Relaxed crystal structures

ZrTiCo4 (F-43m), relaxed in r2SCAN:
{"group": "F-43m", "cell": {"a": 6.824}, "sites": [["Zr", "4a", 0, 0, 0], ["Ti", "4c", 0.25, 0.25, 0.25], ["Co", "16e", 0.6248, 0.6248, 0.6248]]}

ZrTiZn4 (F-43m), relaxed in r2SCAN:
{"group": "F-43m", "cell": {"a": 7.221}, "sites": [["Zr", "4a", 0, 0, 0], ["Ti", "4c", 0.25, 0.25, 0.25], ["Zn", "16e", 0.6249, 0.6249, 0.6249]]}

ZrVZn4 (F-43m), relaxed in r2SCAN:
{"group": "F-43m", "cell": {"a": 7.161}, "sites": [["Zr", "4a", 0, 0, 0], ["V", "4c", 0.25, 0.25, 0.25], ["Zn", "16e", 0.6249, 0.6249, 0.6249]]}

ZrMnZn4 (F-43m), relaxed in r2SCAN:
{"group": "F-43m", "cell": {"a": 7.13}, "sites": [["Zr", "4a", 0, 0, 0], ["Mn", "4c", 0.25, 0.25, 0.25], ["Zn", "16e", 0.6243, 0.6243, 0.6243]]}

ZrVNi4 (F-43m), relaxed in r2SCAN:
{"group": "F-43m", "cell": {"a": 6.757}, "sites": [["Zr", "4a", 0, 0, 0], ["V", "4c", 0.25, 0.25, 0.25], ["Ni", "16e", 0.624, 0.624, 0.624]]}

MgZrCo4 (F-43m), relaxed in r2SCAN:
{"group": "F-43m", "cell": {"a": 6.869}, "sites": [["Zr", "4a", 0, 0, 0], ["Mg", "4c", 0.25, 0.25, 0.25], ["Co", "16e", 0.6254, 0.6254, 0.6254]]}

ZrVCu4 (F-43m), relaxed in r2SCAN:
{"group": "F-43m", "cell": {"a": 6.945}, "sites": [["Zr", "4a", 0, 0, 0], ["V", "4c", 0.25, 0.25, 0.25], ["Cu", "16e", 0.6243, 0.6243, 0.6243]]}

ZrVZn4 (P63mc), relaxed in r2SCAN:
{"group": "P6_3mc", "cell": {"a": 5.067, "c": 8.241}, "sites": [["Zr", "2b", "1/3", "2/3", 0.063], ["V", "2b", "1/3", "2/3", 0.4309], ["Zn", "2a", 0, 0, 0.0018], ["Zn", "6c", 0.829, 0.171, 0.2499]]}

ZrVZn4 (P4/mmm), relaxed in r2SCAN:
{"group": "P4/mmm", "cell": {"a": 2.899, "c": 11.009}, "sites": [["Zr", "1a", 0, 0, 0], ["V", "1d", 0.5, 0.5, 0.5], ["Zn", "2h", 0.5, 0.5, 0.1882], ["Zn", "2g", 0, 0, 0.3364]]}
